Relaxed point defects in In2TeSe4 (I4/m)

Each is one defect in a periodic cell, named by the atoms that it adds and removes. Nearby atoms may have rearranged, and its site needn't be the most stable one. Unless it was free, the lattice is the bulk crystal's, which may come from another functional.

One Se vacancy (In16Se31Te8, charge +2), relaxed in r2SCAN+rVV10:
55
Lattice="7.5661 -7.5661 6.9669 7.5661 7.5661 6.9669 -7.5661 -7.5661 6.9669" pbc="T T T"
Se 2.358 1.332 3.403
Te -3.722 -3.81 3.517
Se 1.369 -2.389 3.491
In 0.039 -3.819 5.249
In 3.739 0.081 5.232
Se -2.431 -6.167 6.963
Se 5.22 -6.234 6.961
Se 1.485 -5.154 6.97
Se -1.425 -2.493 6.961
Se 5.892 -2.408 6.965
Se 2.462 -1.408 6.966
Te -0.016 -0.062 6.971
Te 7.548 0.094 6.964
Se 5.107 1.525 6.963
Se 6.236 5.164 6.963
In -3.77 -7.595 8.673
In 3.828 -7.587 8.719
In 0.033 -3.817 8.681
In 3.742 0.082 8.697
In 7.606 3.721 8.761
In 7.084 -3.044 9.103
Se 1.439 -9.854 10.274
Se -1.321 -5.249 10.423
Se 6.307 -5.173 10.369
Te -3.717 -3.817 10.427
Se 1.367 -2.386 10.436
Se 5.182 -1.34 10.385
Se 9.934 1.3 10.44
Te 11.302 3.682 10.433
Se -2.389 -8.911 10.516
Se 5.258 -8.92 10.468
Se 2.371 -6.261 10.459
Te 3.734 -3.878 10.458
Se 2.359 1.334 10.522
Se 6.239 2.319 10.48
Se 9.009 -2.3 10.607
In -0.467 -10.595 11.801
In 0.048 -3.844 12.137
In 3.787 -7.637 12.21
In 7.652 -3.893 12.227
In 3.793 -0.028 12.223
In 11.383 -0.03 12.183
Se 2.372 -9.027 13.936
Se 5.107 -6.18 13.934
Se 1.437 -5.151 13.936
Se 9.07 -5.221 13.942
Se 6.216 -2.508 13.927
Se 2.534 -1.563 13.933
Se 10.049 -1.444 13.94
Te -0.004 -0.192 13.928
Te 7.634 -0.061 13.938
In 7.633 -3.892 15.642
In 3.792 -7.637 15.659
Se 5.256 -8.923 17.403
Se 6.313 -5.166 17.517

One Se vacancy (In16Se31Te8, charge -2), loosely relaxed in r2SCAN+rVV10:
55
Lattice="7.5661 -7.5661 6.9669 7.5661 7.5661 6.9669 -7.5661 -7.5661 6.9669" pbc="T T T"
Se 1.351 -2.315 3.426
Se 2.423 1.325 3.522
In 0.045 -3.73 5.161
In 3.845 -0.073 5.236
Se 1.417 -5.099 6.939
Se 6.256 -2.607 6.936
Se -1.404 -2.434 6.93
Se 2.449 -1.482 6.942
Se 6.051 5.097 6.92
Se -2.445 -6.068 6.977
Te 7.595 -0.244 7.016
Se 5.198 1.278 6.998
Se 4.813 -6.026 7.156
Te 7.391 -6.879 7.349
In 7.421 -4.27 8.618
In 7.531 3.861 8.642
In 3.451 -7.751 8.744
In -3.71 -7.57 8.718
In -0.032 -3.799 8.701
In 3.81 -0.111 8.715
Se 1.485 -9.721 10.204
Se 8.831 -2.615 10.216
Se 2.374 1.376 10.336
Se -2.27 -8.913 10.436
Se 5.203 -8.847 10.381
Te -3.768 -3.826 10.427
Se 1.253 -2.331 10.441
Se 9.976 1.349 10.434
Se 6.267 2.391 10.43
Se 2.269 -6.208 10.533
Se -1.321 -5.24 10.467
Te 3.68 -3.779 10.556
Se 5.157 -1.342 10.573
Se 6.037 -5.245 10.678
In 3.81 -7.536 12.192
In -0.031 -3.772 12.246
In 7.554 -3.761 12.18
In 3.708 0.122 12.202
In 11.454 0.053 12.174
In 0.812 -11.709 12.381
Se 9.962 -1.463 13.694
Te 7.559 0.011 13.835
Se 2.551 -9.061 13.929
Te 7.588 -7.54 13.931
Se 1.421 -5.109 13.95
Se 8.986 -5.097 13.927
Se 6.135 -2.413 13.925
Se 5.141 -6.133 13.955
Se 2.239 -1.069 13.979
In 3.818 -7.571 15.678
In 7.586 -3.722 15.716
Te 11.374 -3.675 17.297
Se 5.255 -8.896 17.406
Se 6.291 -5.135 17.447
Te 3.921 -3.809 17.385

One In vacancy (In15Se32Te8, charge -1), loosely relaxed in r2SCAN+rVV10:
55
Lattice="7.5661 -7.5661 6.9669 7.5661 7.5661 6.9669 -7.5661 -7.5661 6.9669" pbc="T T T"
Se 1.33 -2.35 3.466
Se 2.312 1.347 3.514
In 0.012 -3.782 5.221
In 3.798 -0.036 5.205
Se -2.431 -6.12 6.945
Se 5.128 -6.091 6.922
Se 6.12 -2.354 6.925
Te 0.004 -7.571 6.973
Se 1.431 -5.108 6.979
Se -1.428 -2.459 6.967
Se 2.437 -1.441 6.951
Se 5.137 1.385 6.952
Se 6.094 5.078 6.958
In -3.805 -7.49 8.699
In 3.868 -7.535 8.712
In -0.004 -3.782 8.742
In 3.824 -0.075 8.701
In 7.563 3.786 8.671
Se -2.37 -8.891 10.382
Se 2.4 -6.21 10.445
Se 1.298 -2.308 10.444
Se 2.38 1.327 10.379
Se 6.243 2.355 10.444
Se 1.342 -9.95 10.475
Se 5.232 -8.916 10.47
Se -1.29 -5.259 10.452
Se 6.14 -5.23 10.475
Se 8.998 -2.342 10.465
Se 5.257 -1.344 10.493
Se 9.91 1.349 10.455
Te 3.909 -3.828 10.575
Te 11.227 -3.739 10.588
In 7.571 -3.783 12.064
In 3.819 -7.544 12.201
In 0.005 -3.78 12.187
In 3.761 0.037 12.178
In 11.314 -0.016 12.2
In 0.007 -11.351 12.315
Te -0.043 -7.687 13.812
Se 1.442 -12.772 13.919
Se 2.441 -9.038 13.886
Te 7.565 -7.561 13.949
Se 1.475 -5.072 13.93
Se 8.967 -5.124 13.905
Se 6.171 -2.443 13.902
Se 2.428 -1.382 13.932
Se 5.112 -6.158 13.995
Se 10.026 -1.403 13.997
In 3.713 -7.602 15.675
In 7.569 -3.781 15.671
Se 5.171 -8.921 17.419
Se 6.23 -5.178 17.441
Te 3.792 -3.779 17.412
Te 11.346 -3.783 17.382
Te 7.612 -7.438 20.758

One interstitial Te atom (In16Se32Te9, charge +4), loosely relaxed in r2SCAN+rVV10:
57
Lattice="7.5661 -7.5661 6.9669 7.5661 7.5661 6.9669 -7.5661 -7.5661 6.9669" pbc="T T T"
Te 0.005 0.001 0.065
Se 1.303 -2.476 3.468
Te -0.002 -0.001 3.468
Se 2.476 1.302 3.46
In -0.092 -3.949 5.228
In 3.936 -0.095 5.225
Se -2.444 -6.134 6.938
Se -1.462 -2.434 6.879
Se 6.128 -2.446 6.937
Se 2.427 -1.459 6.883
Se 5.14 -6.109 7.015
Se 1.436 -5.121 6.97
Se 5.115 1.436 6.962
Se 6.107 5.138 7.014
In -3.616 -7.668 8.675
In 3.632 -7.468 8.678
In -0.038 -3.78 8.659
In 7.654 -3.625 8.677
In 3.777 -0.032 8.656
In 7.457 3.628 8.68
Se 1.408 -10.024 10.429
Se -2.159 -8.888 10.442
Se 5.087 -8.868 10.446
Se 2.157 -6.246 10.427
Se -1.41 -5.112 10.441
Se 6.259 -5.091 10.44
Te 3.543 -3.729 10.429
Se 1.31 -2.315 10.434
Se 8.886 -2.16 10.43
Se 5.109 -1.409 10.435
Se 2.314 1.312 10.434
Se 10.02 1.408 10.437
Se 6.245 2.156 10.438
Te 3.73 3.543 10.434
In 0.037 -11.354 12.214
In 3.607 -7.466 12.197
In -0.027 -3.78 12.215
In 7.669 -3.622 12.192
In 3.775 -0.034 12.213
In 11.351 0.029 12.215
Te 7.558 -7.57 13.844
Se 5.131 -6.109 13.849
Se 2.44 -8.999 13.938
Te -0.005 -7.565 13.903
Se 1.43 -5.12 13.919
Se 9.021 -5.139 13.852
Se 6.132 -2.444 13.924
Se 10.013 -1.436 13.914
Te 7.569 -0.002 13.918
Se 1.459 -12.702 13.991
Se 2.431 -1.461 13.988
In 3.789 -7.537 15.628
In 7.592 -3.789 15.621
Te 3.833 -11.114 17.403
Se 5.25 -8.883 17.406
Se 6.254 -5.25 17.405
Te 4.022 -3.837 17.405

One interstitial In atom (In17Se32Te8, charge +3), loosely relaxed in r2SCAN+rVV10:
57
Lattice="7.5661 -7.5661 6.9669 7.5661 7.5661 6.9669 -7.5661 -7.5661 6.9669" pbc="T T T"
Te -0.016 -0.026 0.1
Se 1.258 -2.457 3.447
In -0.006 -0.026 3.385
Se 2.428 1.244 3.448
In -0.093 -3.914 5.205
In 3.891 -0.112 5.201
Te -0.001 -0.018 6.812
Se -2.458 -6.167 6.924
Se 1.416 -5.137 6.942
Se 6.137 -2.473 6.93
Se -1.469 -2.446 6.874
Se 2.426 -1.486 6.871
Se 5.112 1.398 6.939
Se 5.123 -6.132 7.021
Se 6.09 5.106 7.005
In -0.049 -3.789 8.637
In 3.776 -0.072 8.638
In -3.661 -7.674 8.672
In 3.651 -7.525 8.685
In 7.645 -3.68 8.675
In 7.465 3.629 8.675
Se 1.398 -10.045 10.427
Se -2.19 -8.911 10.424
Se 5.128 -8.86 10.433
Se 2.179 -6.268 10.424
Se 6.3 -5.156 10.425
Se -1.407 -5.131 10.421
Te 3.567 -3.78 10.407
Se 1.317 -2.365 10.421
Se 8.888 -2.205 10.417
Se 5.108 -1.431 10.428
Se 2.334 1.29 10.413
Se 10.014 1.385 10.423
Se 6.236 2.162 10.432
Te 3.737 3.54 10.428
In 0.036 -11.388 12.207
In 3.663 -7.491 12.175
In -0.046 -3.791 12.203
In 7.665 -3.689 12.169
In 3.755 -0.072 12.203
In 11.35 0.025 12.209
Se 5.135 -6.116 13.841
Se 9.028 -5.153 13.849
Se 2.451 -9.004 13.916
Te 0 -7.59 13.902
Se 1.417 -5.14 13.903
Se 6.141 -2.474 13.899
Se 10.006 -1.449 13.898
Te 7.556 -0.021 13.905
Se 1.454 -12.73 13.979
Se 2.424 -1.488 13.98
In 3.801 -7.536 15.611
In 7.598 -3.811 15.608
Te 3.816 -11.153 17.392
Se 5.222 -8.902 17.398
Se 6.239 -5.246 17.392
Te 3.992 -3.834 17.384

One interstitial In atom (In17Se32Te8, charge +1), loosely relaxed in r2SCAN+rVV10:
57
Lattice="7.5661 -7.5661 6.9669 7.5661 7.5661 6.9669 -7.5661 -7.5661 6.9669" pbc="T T T"
Se 1.417 -2.556 3.469
Se 2.556 1.419 3.456
In -0.041 -3.888 5.219
In 3.88 -0.04 5.21
Se -2.436 -6.122 6.943
Se -1.424 -2.444 6.915
Se 6.118 -2.442 6.939
Se 2.442 -1.42 6.914
Se 5.121 -6.151 6.988
Se 1.445 -5.125 6.968
Se 5.127 1.444 6.955
Se 6.147 5.114 6.985
In -3.669 -7.617 8.688
In 3.687 -7.529 8.696
In 0.027 -3.738 8.683
In 7.599 -3.683 8.689
In 3.743 0.032 8.675
In 7.518 3.675 8.695
Se 1.293 -9.963 10.433
Se -2.28 -8.94 10.443
In 7.565 -7.564 10.417
Se 2.279 -6.195 10.429
Se -1.295 -5.171 10.439
Se 6.144 -5.011 10.443
Te -3.643 -3.692 10.423
Te 3.688 -3.643 10.425
Se 8.937 -2.282 10.427
Se 1.273 -2.235 10.441
Se 5.166 -1.294 10.435
Se 2.234 1.277 10.428
Se 9.962 1.293 10.441
Se 6.193 2.28 10.443
Se 5.01 -8.986 10.452
In -0.031 -11.393 12.189
In 3.663 -7.519 12.186
In 0.043 -3.753 12.194
In 7.617 -3.673 12.179
In 3.739 0.04 12.188
In 11.382 -0.041 12.197
Se 2.435 -9.011 13.934
Te -0.004 -7.57 13.922
Te 7.561 -7.56 13.916
Se 5.115 -6.143 13.883
Se 1.444 -5.136 13.923
Se 8.985 -5.116 13.886
Se 6.121 -2.432 13.919
Se 10.001 -1.449 13.922
Te 0.002 -0.007 13.912
Te 7.568 0.003 13.923
Se 1.419 -12.689 13.956
Se 2.449 -1.423 13.952
In 7.524 -3.819 15.645
In 3.825 -7.6 15.652
Se 5.329 -8.843 17.41
Se 6.287 -5.331 17.401
Te 3.873 -3.924 17.393
Te 11.209 -3.876 17.397

Se in place of one In atom (In15Se33Te8, charge +3), loosely relaxed in r2SCAN+rVV10:
56
Lattice="7.5661 -7.5661 6.9669 7.5661 7.5661 6.9669 -7.5661 -7.5661 6.9669" pbc="T T T"
Te -0.034 -0.038 0.631
Se 1.245 -2.321 3.443
Te 3.709 -3.733 3.472
Se 2.42 1.413 3.471
In -0.051 -3.783 5.189
In 3.801 0.069 5.232
Se -2.491 -6.16 6.911
Se 1.422 -5.151 6.886
Te 0.027 -0.01 6.935
Se 6.196 5.195 6.891
Se -1.428 -2.428 6.95
Se 2.52 -1.42 6.953
Se 5.175 1.488 6.964
Se 5.183 -6.24 7.064
Se 6.294 -2.539 7.273
In 0.033 -3.794 8.628
In 3.622 -7.685 8.699
In -3.707 -7.547 8.743
In 3.828 0.045 8.684
In 7.511 3.719 8.716
Se 7.929 -3.598 8.818
Se 6.485 -4.987 10.186
Te 3.798 -3.736 10.328
Se 5.16 -8.911 10.419
Se 2.295 -6.232 10.395
Se -1.387 -5.121 10.427
Se 1.444 -2.402 10.399
Se 2.309 1.32 10.383
Se 9.956 1.326 10.429
Se 6.189 2.303 10.443
Se -2.339 -8.907 10.501
Se 8.806 -2.141 10.538
Se 5.15 -1.336 10.492
Te 3.708 3.704 10.479
Se 1.274 -9.999 10.575
In 3.743 -7.552 12.149
In -0.158 -11.44 12.238
In 0.1 -3.803 12.153
In 3.633 -0.026 12.208
In 11.419 0.006 12.157
In 7.579 -3.75 12.276
Se 1.287 -13.214 13.602
Se 5.169 -6.125 13.833
Se 9.972 -1.462 13.801
Se 1.447 -5.142 13.941
Se 6.073 -2.441 13.939
Te 7.51 -0.001 13.857
Se 2.47 -8.986 13.959
Te 0.076 -7.519 13.965
Se 8.983 -5.102 13.972
Se 2.352 -1.46 14.065
In 3.865 -7.514 15.639
In 7.514 -3.762 15.707
Te 3.865 -11.25 17.381
Se 5.319 -8.858 17.38
Se 6.094 -5.191 17.402

Se in place of one In atom (In15Se33Te8, charge +1), relaxed in r2SCAN+rVV10:
56
Lattice="7.5661 -7.5661 6.9669 7.5661 7.5661 6.9669 -7.5661 -7.5661 6.9669" pbc="T T T"
Te -3.778 -3.78 3.496
Te 3.784 -3.784 3.503
Se 1.345 -2.349 3.487
Se 2.373 1.341 3.486
In 0.009 -3.782 5.224
In 3.779 0.023 5.255
Te 0.001 -0.004 6.939
Se 5.128 -6.152 6.953
Se -2.451 -6.145 6.985
Se 1.434 -5.126 6.961
Se -1.433 -2.442 6.953
Se 6.166 -2.448 6.992
Se 2.455 -1.421 6.992
Se 5.124 1.451 6.998
Se 6.147 5.136 6.963
Te 7.551 7.541 6.983
In -3.758 -7.596 8.734
In 3.763 -7.585 8.677
In -0.005 -3.784 8.686
Se 7.572 -3.791 8.71
In 3.768 0.03 8.739
In 7.562 3.79 8.729
Se 1.342 -9.911 10.447
Se 5.205 -8.89 10.435
Se 2.333 -6.225 10.41
Se 6.224 -5.195 10.438
Te -3.75 -3.804 10.434
Te 3.747 -3.762 10.425
Se 1.348 -2.361 10.443
Se 8.892 -2.375 10.423
Se 9.932 1.329 10.42
Se -2.343 -8.91 10.512
Se -1.351 -5.2 10.451
Se 5.193 -1.343 10.465
Se 2.347 1.348 10.507
Se 6.226 2.353 10.461
In 0.011 -11.344 12.168
In 3.753 -7.56 12.162
In 0.005 -3.779 12.192
In 7.565 -3.79 12.216
In 3.779 -0.022 12.223
In 11.373 0.003 12.158
Se 1.426 -12.688 13.939
Se 2.438 -8.976 13.927
Te 0.019 -7.528 13.947
Se 5.129 -6.125 13.873
Se 1.419 -5.131 13.94
Se 8.997 -5.123 13.936
Se 6.136 -2.445 13.929
Se 10.006 -1.435 13.873
Te 7.568 0.002 13.913
Se 2.442 -1.451 13.966
In 3.819 -7.551 15.643
In 7.566 -3.78 15.676
Se 5.236 -8.908 17.386
Se 6.23 -5.211 17.422

Te in place of one In atom (In15Se32Te9, charge +3), loosely relaxed in r2SCAN+rVV10:
56
Lattice="7.5661 -7.5661 6.9669 7.5661 7.5661 6.9669 -7.5661 -7.5661 6.9669" pbc="T T T"
Te -0.051 -0.071 0.616
Te 3.697 -3.726 3.452
Se 1.237 -2.321 3.452
Se 2.406 1.414 3.451
In -0.057 -3.787 5.202
In 3.783 0.051 5.209
Se -2.496 -6.16 6.883
Se 1.419 -5.153 6.894
Se 2.51 -1.424 6.941
Te 0.027 -0.013 6.937
Se 5.159 1.49 6.93
Se 6.177 5.176 6.903
Se -1.427 -2.432 6.971
Se 5.184 -6.234 7.086
Se 6.273 -2.545 7.208
In 0.044 -3.79 8.642
In 3.637 -7.679 8.733
In -3.711 -7.534 8.722
Te 8.153 -3.589 8.736
In 3.834 0.039 8.663
In 7.51 3.715 8.725
Se 6.494 -5.027 10.201
Te 3.838 -3.756 10.288
Se 5.159 -8.933 10.444
Se 2.307 -6.231 10.424
Se -1.383 -5.113 10.43
Se 1.466 -2.41 10.409
Se 2.309 1.303 10.36
Se 6.183 2.301 10.447
Se -2.342 -8.893 10.476
Se 5.169 -1.34 10.461
Se 9.95 1.35 10.45
Te 3.7 3.691 10.501
Se 1.268 -9.999 10.552
Se 8.854 -2.05 10.694
In -0.215 -11.43 12.169
In 3.764 -7.548 12.164
In 0.104 -3.796 12.154
In 3.646 -0.046 12.18
In 11.389 0.022 12.195
In 7.552 -3.758 12.26
Se 1.243 -13.241 13.52
Se 5.16 -6.134 13.867
Se 1.442 -5.138 13.946
Se 6.061 -2.439 13.933
Se 9.971 -1.453 13.858
Te 7.509 -0.005 13.891
Se 2.455 -8.975 13.989
Te 0.044 -7.49 13.952
Se 8.979 -5.105 13.955
Se 2.35 -1.459 14.048
In 3.854 -7.516 15.673
In 7.519 -3.764 15.681
Se 6.076 -5.208 17.349
Se 5.307 -8.845 17.426
Te 3.876 -11.221 17.469

Te in place of one In atom (In15Se32Te9, charge +1), relaxed in r2SCAN+rVV10:
56
Lattice="7.5661 -7.5661 6.9669 7.5661 7.5661 6.9669 -7.5661 -7.5661 6.9669" pbc="T T T"
Se 1.344 -2.347 3.489
Se 2.366 1.362 3.461
In 0.008 -3.785 5.224
In 3.762 0.026 5.23
Se 6.09 -2.415 6.85
Te 0.008 -7.564 6.966
Se -2.442 -6.153 6.97
Se 5.146 -6.147 6.975
Se 1.437 -5.125 6.964
Se -1.436 -2.444 6.953
Se 2.444 -1.415 6.972
Te -0.006 -0.006 6.973
Te 7.562 0.059 6.966
Se 5.11 1.463 6.964
Se 6.148 5.135 6.969
In -3.77 -7.59 8.714
In 3.773 -7.572 8.702
In -0.005 -3.783 8.684
Te 7.576 -3.777 8.709
In 3.783 0.021 8.712
In 7.563 3.788 8.732
Se 1.351 -9.903 10.424
Se 2.321 -6.235 10.438
Se -1.349 -5.199 10.448
Te 3.729 -3.782 10.45
Se 1.349 -2.364 10.439
Se 5.198 -1.36 10.441
Se 9.94 1.339 10.439
Te 3.791 3.779 10.445
Se -2.353 -8.895 10.487
Se 5.201 -8.904 10.451
Te -3.727 -3.785 10.451
Se 2.358 1.334 10.473
Se 6.228 2.349 10.458
Se 6.198 -5.261 10.563
Se 8.935 -2.297 10.567
In 0.011 -11.345 12.124
In 3.749 -7.577 12.182
In 0.005 -3.779 12.192
In 3.79 -0.022 12.199
In 11.371 0.015 12.184
In 7.567 -3.786 12.259
Se 1.491 -12.718 13.816
Se 2.419 -8.981 13.949
Se 5.112 -6.139 13.898
Se 1.416 -5.131 13.941
Se 2.455 -1.46 13.939
Se 10.02 -1.425 13.907
Te 0.001 -0.049 13.923
Se 9.008 -5.132 13.955
Se 6.124 -2.437 13.952
In 3.813 -7.565 15.668
In 7.565 -3.783 15.675
Se 5.246 -8.895 17.418
Se 6.222 -5.224 17.401
Te 3.784 -3.778 17.405
